Relaxed surfaces of Fe4BAs2 (I4/mcm)

Miller indices refer to the conventional cell with roughly a = 9.0 Å, c = 4.1 Å. A slab's termination, or an adsorbate's site, needn't be the most stable one. Unless it was free, the lattice is the bulk crystal's, which may come from another functional.

A (110) slab (16 As, 8 B and 32 Fe atoms, net moment 78.9 μB), relaxed in r2SCAN:
56
Lattice="4.1666 0 0 0 12.8121 0 0 0 26.9521" pbc="T T F"
As 0 7.333 7.09
As 0 11.886 7.09
As 0 3.203 8.525
Fe 2.083 7.055 8.451
Fe 2.083 12.163 8.451
Fe 0 0.815 8.637
Fe 0 5.591 8.637
As 2.083 9.609 8.804
Fe 2.083 1.851 9.509
Fe 2.083 4.555 9.509
Fe 0 8.167 9.482
Fe 0 11.051 9.482
B 1.119 0.016 10.266
B 3.048 0.016 10.266
B 1.119 6.39 10.266
B 3.048 6.39 10.266
Fe 0 1.822 10.973
Fe 0 4.584 10.973
Fe 2.083 8.234 10.978
Fe 2.083 10.984 10.978
As 2.083 3.203 11.641
As 0 9.609 11.575
Fe 0 7.146 12
Fe 0 12.072 12
Fe 2.083 0.756 12.05
Fe 2.083 5.65 12.05
As 0 1.301 13.479
As 0 5.105 13.479
As 2.083 7.707 13.473
As 2.083 11.511 13.473
Fe 0 7.162 14.902
Fe 0 12.056 14.902
Fe 2.083 0.74 14.952
Fe 2.083 5.666 14.952
As 0 9.609 15.311
As 2.083 3.203 15.377
Fe 0 1.828 15.974
Fe 0 4.578 15.974
Fe 2.083 8.228 15.979
Fe 2.083 10.99 15.979
B 0.965 6.422 16.687
B 3.202 6.422 16.687
B 0.965 12.796 16.687
B 3.202 12.796 16.687
Fe 0 8.257 17.443
Fe 0 10.961 17.443
Fe 2.083 1.761 17.47
Fe 2.083 4.645 17.47
As 0 3.203 18.148
Fe 2.083 7.221 18.315
Fe 2.083 11.997 18.315
As 2.083 9.609 18.427
Fe 0 0.649 18.501
Fe 0 5.757 18.501
As 2.083 0.927 19.862
As 2.083 5.48 19.862

A (001) slab (20 As, 10 B and 40 Fe atoms, net moment 99.8 μB), relaxed in r2SCAN:
70
Lattice="9.0595 0 0 0 9.0595 0 0 0 24.5565" pbc="T T F"
B 0 0 7.535
As 3.037 1.507 7.864
As 7.553 3.037 7.864
As 1.507 6.023 7.864
As 6.023 7.553 7.864
Fe 7.27 0.617 8.173
Fe 0.617 1.789 8.173
Fe 5.139 2.844 8.185
Fe 2.844 3.92 8.185
Fe 6.215 5.139 8.185
Fe 3.92 6.215 8.185
Fe 8.442 7.27 8.173
Fe 1.789 8.442 8.173
B 0 0 9.37
B 4.53 4.53 9.353
As 5.767 1.242 10.116
As 1.242 3.293 10.116
As 7.818 5.767 10.116
As 3.293 7.818 10.116
Fe 1.798 0.838 10.199
Fe 8.222 1.798 10.199
Fe 3.716 2.733 10.219
Fe 6.327 3.716 10.219
Fe 2.733 5.344 10.219
Fe 5.344 6.327 10.219
Fe 0.838 7.261 10.199
Fe 7.261 8.222 10.199
B 0 0 11.278
B 4.53 4.53 11.276
Fe 7.216 0.708 12.278
As 3.189 1.334 12.278
Fe 0.708 1.843 12.278
Fe 5.251 2.685 12.278
As 7.725 3.189 12.278
Fe 2.685 3.809 12.278
Fe 6.375 5.251 12.278
As 1.334 5.871 12.278
Fe 3.809 6.375 12.278
Fe 8.352 7.216 12.278
As 5.871 7.725 12.278
Fe 1.843 8.352 12.278
B 0 0 13.279
B 4.53 4.53 13.28
Fe 3.716 2.733 14.337
Fe 6.327 3.716 14.337
Fe 2.733 5.344 14.337
Fe 5.344 6.327 14.337
Fe 1.798 0.838 14.357
As 5.767 1.242 14.441
Fe 8.222 1.798 14.357
As 1.242 3.293 14.441
As 7.818 5.767 14.441
Fe 0.838 7.261 14.357
As 3.293 7.818 14.441
Fe 7.261 8.222 14.357
B 0 0 15.187
B 4.53 4.53 15.203
Fe 7.27 0.617 16.384
Fe 0.617 1.789 16.384
Fe 5.139 2.844 16.371
Fe 2.844 3.92 16.371
Fe 6.215 5.139 16.371
Fe 3.92 6.215 16.371
Fe 8.442 7.27 16.384
Fe 1.789 8.442 16.384
As 3.037 1.507 16.692
As 7.553 3.037 16.692
As 1.507 6.023 16.692
As 6.023 7.553 16.692
B 0 0 17.021

A (001) slab (20 As, 10 B and 40 Fe atoms, net moment 99.9 μB), relaxed in r2SCAN with the first 28 atoms held:
70
Lattice="9.0595 0 0 0 9.0595 0 0 0 23.5148" pbc="T T F"
B 0 0 10.195
B 4.53 4.53 10.195
Fe 1.79 0.738 11.237
As 5.853 1.323 11.237
Fe 8.321 1.79 11.237
Fe 3.791 2.74 11.237
As 1.323 3.207 11.237
Fe 6.32 3.791 11.237
Fe 2.74 5.268 11.237
As 7.737 5.853 11.237
Fe 5.268 6.32 11.237
Fe 0.738 7.269 11.237
As 3.207 7.737 11.237
Fe 7.269 8.321 11.237
B 0 0 12.278
B 4.53 4.53 12.278
Fe 7.269 0.738 13.32
As 3.207 1.323 13.32
Fe 0.738 1.79 13.32
Fe 5.268 2.74 13.32
As 7.737 3.207 13.32
Fe 2.74 3.791 13.32
Fe 6.32 5.268 13.32
As 1.323 5.853 13.32
Fe 3.791 6.32 13.32
Fe 8.321 7.269 13.32
As 5.853 7.737 13.32
Fe 1.79 8.321 13.32
As 6.064 1.534 6.737
As 1.534 2.996 6.737
As 7.525 6.064 6.737
As 2.996 7.525 6.737
Fe 1.788 0.606 7.172
Fe 8.453 1.788 7.172
Fe 3.924 2.742 7.172
Fe 6.317 3.924 7.172
Fe 2.742 5.136 7.172
Fe 5.136 6.317 7.172
Fe 0.606 7.272 7.172
Fe 7.272 8.453 7.172
B 0 0 8.167
B 4.53 4.53 8.167
Fe 7.286 0.83 9.148
As 3.306 1.224 9.093
Fe 0.83 1.774 9.148
Fe 5.36 2.756 9.148
As 7.836 3.306 9.093
Fe 2.756 3.7 9.148
Fe 6.304 5.36 9.148
As 1.224 5.753 9.093
Fe 3.7 6.304 9.148
Fe 8.23 7.286 9.148
As 5.753 7.836 9.093
Fe 1.774 8.23 9.148
B 0 0 14.196
B 4.53 4.53 14.196
Fe 1.766 0.687 15.354
Fe 8.372 1.766 15.354
Fe 3.843 2.764 15.354
Fe 6.296 3.843 15.354
Fe 2.764 5.217 15.354
Fe 5.217 6.296 15.354
Fe 0.687 7.294 15.354
Fe 7.294 8.372 15.354
As 5.946 1.416 15.573
As 1.416 3.114 15.573
As 7.643 5.946 15.573
As 3.114 7.643 15.573
B 0 0 16.022
B 4.53 4.53 16.022

A (101) slab (12 As, 6 B and 24 Fe atoms, net moment 59.9 μB), relaxed in r2SCAN:
42
Lattice="6.7363 0 0 0.6443 6.7054 0 0 0 24.8792" pbc="T T F"
As 5.029 0.448 7.244
Fe 1.299 3.505 7.278
Fe 3.531 2.344 7.648
As 3.188 4.812 7.835
B 1.59 1.536 7.962
Fe 1.233 6.33 7.98
Fe 6.364 2.061 8.413
Fe 3.01 0.309 8.919
As 6.644 4.408 9.047
Fe 2.008 2.942 9.52
B 0.99 0.922 9.661
Fe 5.672 0.057 9.781
As 4.341 2.167 9.999
Fe 1.989 5.504 10.183
Fe 6.682 2.399 10.906
As 4.317 5.738 11.067
Fe 2.372 1.142 11.328
B 0.34 0.318 11.463
Fe 6.689 5.071 11.64
As 1.943 3.531 11.93
Fe 5.049 0.862 12.139
Fe 2.332 5.843 12.741
As 5.438 3.174 12.95
Fe 0.691 1.635 13.239
B 7.04 6.387 13.416
Fe 5.009 5.563 13.552
As 3.064 0.968 13.813
Fe 0.699 4.306 13.973
Fe 5.392 1.201 14.696
As 3.04 4.539 14.88
Fe 1.708 6.648 15.098
B 6.391 5.783 15.218
Fe 5.373 3.763 15.359
As 0.737 2.297 15.832
Fe 4.371 6.396 15.96
Fe 1.016 4.644 16.466
Fe 6.147 0.376 16.9
B 5.791 5.169 16.917
As 4.193 1.894 17.044
Fe 3.85 4.362 17.231
Fe 6.082 3.201 17.601
As 2.352 6.257 17.635

A (211) slab (16 As, 8 B and 32 Fe atoms, net moment 79.5 μB), relaxed in r2SCAN:
56
Lattice="6.7363 0 0 -1.9329 8.7386 0 0 0 25.9596" pbc="T T F"
Fe 2.918 2.919 7.297
Fe 1.32 4.838 7.723
Fe 5.774 3.513 7.848
As 3.761 5.053 7.996
As 0.939 7.268 8.045
B 1.043 2.809 8.111
Fe 2.068 0.89 8.634
As 4.4 1.663 8.63
Fe -0.763 5.758 8.782
As 4.909 8.139 8.96
B 0.372 4.014 9.446
Fe -0.037 1.858 9.642
Fe 2.49 3.222 9.643
Fe 1.742 5.658 9.963
Fe 5.016 3.771 10.162
Fe 0.065 7.496 10.467
Fe 4.369 6.21 10.603
B -0.304 5.354 10.826
As 1.889 1.285 11.106
As 2.395 7.71 11.278
Fe 0.729 3.546 11.505
Fe 4.742 8.516 11.574
As 3.059 4.399 11.758
As 5.504 2.066 11.92
B -0.953 6.701 12.23
Fe 1.077 5.896 12.456
Fe 5.386 4.594 12.578
Fe 0.413 8.293 12.891
Fe 3.746 6.489 13.069
Fe 0.706 1.449 13.382
Fe 5.015 0.148 13.504
B -1.624 8.081 13.729
As 0.588 3.978 14.039
As 3.033 1.644 14.202
Fe -0.583 6.266 14.385
Fe 5.363 2.497 14.455
As 1.764 7.072 14.682
As 4.203 4.758 14.853
B 6.396 0.689 15.134
Fe -0.21 8.572 15.356
Fe 4.094 7.286 15.493
Fe 1.076 2.273 15.797
Fe 4.35 0.386 15.996
Fe 3.602 2.822 16.317
Fe -0.607 4.186 16.317
B 5.72 2.03 16.514
As -0.749 6.643 16.999
Fe 0.119 0.286 17.177
As 1.692 4.38 17.33
Fe 4.024 5.154 17.326
B 5.049 3.235 17.849
As 3.22 7.515 17.915
As 2.331 0.99 17.963
Fe 0.318 2.53 18.112
Fe 4.772 1.206 18.236
Fe 3.174 3.125 18.662

A (301) slab (20 As, 10 B and 40 Fe atoms, net moment 98.7 μB), relaxed in r2SCAN:
70
Lattice="8.9498 0 0 4.3645 7.8134 0 0 0 26.8195" pbc="T T F"
As 6.695 0.464 7.234
Fe 9.14 0.988 7.337
Fe 6.244 6.984 8.016
Fe 4.187 0.463 8.08
B 2.147 1.213 8.148
As 10.939 4.832 8.299
As 5.093 4.794 8.371
Fe 12.713 6.772 8.367
Fe 3.452 2.847 8.834
Fe 9.963 2.653 9.179
B 0.762 0.463 9.303
Fe 7.742 1.31 9.283
As 8.102 6.245 9.425
Fe 10.566 7.109 9.531
As 5.307 1.625 9.86
Fe 2.813 0.733 10.13
Fe 3.437 5.19 10.335
Fe 5.642 6.452 10.355
B 12.591 7.374 10.456
As 8.011 3.235 10.682
Fe 9.888 4.98 10.704
As 2.429 2.958 11.172
Fe 9.479 1.212 11.293
Fe 6.964 0.903 11.632
B 11.15 6.542 11.577
Fe 9.121 7.438 11.555
Fe 7.692 5.357 11.935
As 5.205 4.583 11.979
As 6.652 7.595 12.369
Fe 4.194 6.835 12.467
Fe 9.476 3.493 12.789
Fe 2.726 4.808 12.793
B 9.673 5.681 12.798
Fe 6.98 3.248 13.146
As 5.076 1.451 13.227
As 8.459 1.24 13.593
Fe 10.919 7.256 13.674
B 8.227 4.824 14.021
Fe 6.224 5.697 14.026
Fe 8.424 7.012 14.031
Fe 4.756 3.67 14.353
As 2.298 2.909 14.45
As 3.745 5.922 14.84
Fe 10.208 5.147 14.885
Fe 6.571 1.787 15.188
B 6.75 3.963 15.242
Fe 8.778 3.066 15.265
Fe 4.056 1.479 15.526
As 6.52 7.547 15.648
Fe 8.011 5.524 16.115
As 9.888 7.269 16.138
B 5.308 3.13 16.363
Fe 3.307 4.052 16.465
Fe 5.513 5.315 16.485
Fe 1.772 1.958 16.69
As 8.228 1.065 16.959
Fe 7.334 3.395 17.288
As 9.797 4.259 17.395
Fe 5.793 1.381 17.536
B 3.824 2.228 17.517
Fe 3.572 0.038 17.64
Fe 5.498 7.657 17.986
As 3.856 5.71 18.448
Fe 5.187 3.733 18.452
As 6.96 5.673 18.521
B 2.438 1.478 18.671
Fe 9.348 2.228 18.74
Fe 2.705 3.52 18.804
Fe 4.395 1.702 19.483
As 6.84 2.227 19.586
